Relaxed crystal structures

Mg4GeS2 (Fd-3m), relaxed in r2SCAN:
{"group": "Fd-3m", "origin": 2, "cell": {"a": 10.803}, "sites": [["Mg", "32e", 0.2582, 0.2582, 0.2582], ["Ge", "8a", 0.125, 0.125, 0.125], ["S", "16d", 0.5, 0.5, 0.5]]}

Ba5Ge4S3 (P21/m), relaxed in r2SCAN:
{"group": "P2_1/m", "cell": {"a": 6.511, "b": 6.533, "c": 18.671, "beta": 97.85}, "sites": [["Ba", "2e", 0.2677, 0.25, 0.0687], ["Ba", "2e", 0.4179, 0.75, 0.238], ["Ba", "2e", 0.8917, 0.25, 0.243], ["Ba", "2e", 0.9711, 0.75, 0.4145], ["Ba", "2e", 0.4624, 0.25, 0.4134], ["Ge", "2e", 0.0549, 0.75, 0.0942], ["Ge", "4f", 0.7184, 0.5558, 0.1026], ["Ge", "2e", 0.8989, 0.75, 0.2111], ["S", "2e", 0.3841, 0.25, 0.2465], ["S", "2e", 0.471, 0.75, 0.4121], ["S", "2e", 0.9625, 0.25, 0.4166]]}

Sr7Ge2S6 (Fmm2), relaxed in r2SCAN:
{"group": "Fmm2", "cell": {"a": 17.131, "b": 17.081, "c": 12.092}, "sites": [["Sr", "8d", 0.1484, 0, 0.858], ["Sr", "8d", 0.1145, 0, 0.3816], ["Sr", "8c", 0, 0.1262, 0.6329], ["Sr", "16e", 0.2421, 0.1304, 0.1282], ["Sr", "16e", 0.1237, 0.2506, 0.8884], ["Ge", "8d", 0.0725, 0, 0.1013], ["Ge", "8c", 0, 0.0799, 0.9551], ["S", "8d", 0.132, 0, 0.6248], ["S", "8c", 0, 0.1291, 0.3963], ["S", "16e", 0.2568, 0.1259, 0.8789], ["S", "16e", 0.1299, 0.2604, 0.1397]]}

Ba7Ge2S6 (Imm2), relaxed in r2SCAN:
{"group": "Imm2", "cell": {"a": 22.421, "b": 6.417, "c": 13.873}, "sites": [["Ba", "2a", 0, 0, 0.35], ["Ba", "2a", 0, 0, 0.6718], ["Ba", "4c", 0.407, 0, 0.6584], ["Ba", "4c", 0.397, 0, -0.0027], ["Ba", "4c", 0.402, 0, 0.3233], ["Ba", "4c", 0.1904, 0, -0.0182], ["Ba", "4c", 0.2045, 0, 0.3314], ["Ba", "4c", 0.207, 0, 0.6524], ["Ge", "4c", 0.0573, 0, 0.1198], ["Ge", "4d", 0, 0.1939, 0.9879], ["S", "2b", 0, 0.5, 0.3343], ["S", "2b", 0, 0.5, 0.6581], ["S", "4c", 0.1039, 0, 0.4924], ["S", "4c", 0.1119, 0, 0.8027], ["S", "4c", 0.3056, 0, 0.4874], ["S", "4c", 0.3046, 0, 0.8219], ["S", "4c", 0.2913, 0, 0.154]]}

Ba7Ge2S6 (Imm2), relaxed in r2SCANh:
{"group": "Imm2", "cell": {"a": 22.414, "b": 6.412, "c": 13.868}, "sites": [["Ba", "2a", 0, 0, 0.35], ["Ba", "2a", 0, 0, 0.6718], ["Ba", "4c", 0.4069, 0, 0.6585], ["Ba", "4c", 0.397, 0, 0.9972], ["Ba", "4c", 0.402, 0, 0.3231], ["Ba", "4c", 0.1902, 0, 0.9813], ["Ba", "4c", 0.2046, 0, 0.3313], ["Ba", "4c", 0.207, 0, 0.652], ["Ge", "4c", 0.0571, 0, 0.1195], ["Ge", "4d", 0, 0.1942, 0.9879], ["S", "2b", 0, 0.5, 0.3342], ["S", "2b", 0, 0.5, 0.6579], ["S", "4c", 0.104, 0, 0.4921], ["S", "4c", 0.112, 0, 0.8021], ["S", "4c", 0.3058, 0, 0.4873], ["S", "4c", 0.3046, 0, 0.8217], ["S", "4c", 0.2912, 0, 0.1536]]}

Sr9Ge2S8 (P2), relaxed in r2SCAN:
{"group": "P2", "cell": {"a": 13.487, "b": 6.048, "c": 13.553, "beta": 90.17}, "sites": [["Sr", "2e", 0.1623, 0.967, 0.0549], ["Sr", "2e", 0.3519, 0.4998, 0.9417], ["Sr", "2e", 0.2431, 0.5021, 0.2588], ["Sr", "2e", 0.0519, 0.0248, 0.3539], ["Sr", "2e", 0.7482, 0.0224, 0.249], ["Sr", "2e", 0.449, 0.0043, 0.1519], ["Sr", "2e", 0.8528, 0.5216, 0.4398], ["Sr", "2e", 0.3491, 0.0116, 0.4539], ["Sr", "2e", 0.5464, 0.5132, 0.3511], ["Ge", "2e", 0.0894, 0.4812, 0.0303], ["Ge", "2e", 0.9674, 0.2055, 0.0964], ["S", "2e", 0.3515, 0.0009, 0.9501], ["S", "2e", 0.2496, 0.003, 0.2518], ["S", "2e", 0.0566, 0.5257, 0.3607], ["S", "2e", 0.7373, 0.5231, 0.2521], ["S", "2e", 0.4412, 0.5045, 0.1469], ["S", "2e", 0.8506, 0.0217, 0.444], ["S", "2e", 0.3487, 0.5115, 0.4512], ["S", "2e", 0.5477, 0.0139, 0.3493]]}

Ca9Ge2S8 (P2), relaxed in r2SCAN:
{"group": "P2", "cell": {"a": 12.76, "b": 5.707, "c": 12.775, "beta": 90}, "sites": [["Ca", "2e", 0.1657, 0.975, 0.0562], ["Ca", "2e", 0.3536, 0.5057, 0.9412], ["Ca", "2e", 0.2442, 0.5079, 0.2605], ["Ca", "2e", 0.052, 0.0293, 0.3543], ["Ca", "2e", 0.7473, 0.0271, 0.249], ["Ca", "2e", 0.4487, 0.0101, 0.1524], ["Ca", "2e", 0.8529, 0.5262, 0.4404], ["Ca", "2e", 0.3496, 0.017, 0.4546], ["Ca", "2e", 0.5468, 0.5185, 0.3507], ["Ge", "2e", 0.0931, 0.4861, 0.0316], ["Ge", "2e", 0.9655, 0.192, 0.1021], ["S", "2e", 0.3528, 0.0066, 0.9501], ["S", "2e", 0.2502, 0.0086, 0.2532], ["S", "2e", 0.0559, 0.5299, 0.3592], ["S", "2e", 0.7386, 0.5275, 0.2513], ["S", "2e", 0.4405, 0.5101, 0.1473], ["S", "2e", 0.8503, 0.0262, 0.4432], ["S", "2e", 0.3495, 0.517, 0.452], ["S", "2e", 0.547, 0.019, 0.3493]]}

Ca9Ge2S8 (P21/m), relaxed in r2SCAN:
{"group": "P2_1/m", "cell": {"a": 5.735, "b": 5.74, "c": 53.867, "beta": 89.04}, "sites": [["Ca", "2e", 0.2486, 0.25, 0.0228], ["Ca", "2e", 0.3369, 0.75, 0.0773], ["Ca", "2e", 0.8058, 0.25, 0.0791], ["Ca", "2e", 0.8114, 0.75, 0.1312], ["Ca", "2e", 0.3045, 0.25, 0.1305], ["Ca", "2e", 0.3008, 0.75, 0.1834], ["Ca", "2e", 0.7988, 0.25, 0.1837], ["Ca", "2e", 0.7918, 0.75, 0.2363], ["Ca", "2e", 0.2913, 0.25, 0.2363], ["Ca", "2e", 0.2834, 0.75, 0.289], ["Ca", "2e", 0.7832, 0.25, 0.2891], ["Ca", "2e", 0.775, 0.75, 0.3418], ["Ca", "2e", 0.2749, 0.25, 0.3418], ["Ca", "2e", 0.2667, 0.75, 0.3945], ["Ca", "2e", 0.7666, 0.25, 0.3945], ["Ca", "2e", 0.7583, 0.75, 0.4473], ["Ca", "2e", 0.2583, 0.25, 0.4473], ["Ca", "2e", 0.25, 0.75, 0.5], ["Ge", "2e", 0.0866, 0.75, 0.0285], ["Ge", "4f", 0.7141, 0.5172, 0.03], ["Ge", "2e", 0.832, 0.75, 0.0677], ["S", "2e", 0.3011, 0.25, 0.0792], ["S", "2e", 0.3113, 0.75, 0.1306], ["S", "2e", 0.8044, 0.25, 0.1313], ["S", "2e", 0.8008, 0.75, 0.1834], ["S", "2e", 0.2987, 0.25, 0.1837], ["S", "2e", 0.2918, 0.75, 0.2363], ["S", "2e", 0.7912, 0.25, 0.2364], ["S", "2e", 0.7834, 0.75, 0.289], ["S", "2e", 0.2832, 0.25, 0.2891], ["S", "2e", 0.275, 0.75, 0.3418], ["S", "2e", 0.7749, 0.25, 0.3418], ["S", "2e", 0.7667, 0.75, 0.3945], ["S", "2e", 0.2666, 0.25, 0.3945], ["S", "2e", 0.2583, 0.75, 0.4473], ["S", "2e", 0.7583, 0.25, 0.4473], ["S", "2e", 0.25, 0.25, 0.5]]}

Ca9Ge2S8 (Cm), relaxed in r2SCAN:
{"group": "Cm", "cell": {"a": 23.493, "b": 5.747, "c": 14.52, "beta": 113.7}, "sites": [["Ca", "2a", 0.0526, 0, 0.4211], ["Ca", "2a", 0.0899, 0, 0.8314], ["Ca", "2a", 0.1695, 0, 0.2833], ["Ca", "2a", 0.2058, 0, 0.6858], ["Ca", "2a", 0.2629, 0, 0.1037], ["Ca", "2a", 0.3155, 0, 0.5265], ["Ca", "2a", 0.3592, 0, 0.939], ["Ca", "2a", 0.4206, 0, 0.36], ["Ca", "2a", 0.4659, 0, 0.7796], ["Ca", "2a", 0.5276, 0, 0.2073], ["Ca", "2a", 0.5739, 0, 0.627], ["Ca", "2a", 0.6272, 0, 0.0549], ["Ca", "2a", 0.6836, 0, 0.4755], ["Ca", "2a", 0.724, 0, 0.8879], ["Ca", "2a", 0.7897, 0, 0.3131], ["Ca", "2a", 0.839, 0, 0.7363], ["Ca", "2a", 0.888, 0, 0.1378], ["Ca", "2a", 0.9419, 0, 0.5638], ["Ge", "2a", 0.0977, 0, 0.0592], ["Ge", "2a", 0.0307, 0, 0.1632], ["Ge", "4b", 0.9953, 0.2147, 0.9972], ["S", "2a", 0.0745, 0, 0.6243], ["S", "2a", 0.1835, 0, 0.4786], ["S", "2a", 0.224, 0, 0.8936], ["S", "2a", 0.292, 0, 0.3138], ["S", "2a", 0.3367, 0, 0.7335], ["S", "2a", 0.3918, 0, 0.1496], ["S", "2a", 0.4432, 0, 0.5671], ["S", "2a", 0.5509, 0, 0.4137], ["S", "2a", 0.5953, 0, 0.8383], ["S", "2a", 0.661, 0, 0.2692], ["S", "2a", 0.7039, 0, 0.6799], ["S", "2a", 0.7563, 0, 0.1024], ["S", "2a", 0.812, 0, 0.52], ["S", "2a", 0.8464, 0, 0.933], ["S", "2a", 0.9211, 0, 0.3532], ["S", "2a", 0.9627, 0, 0.7592]]}
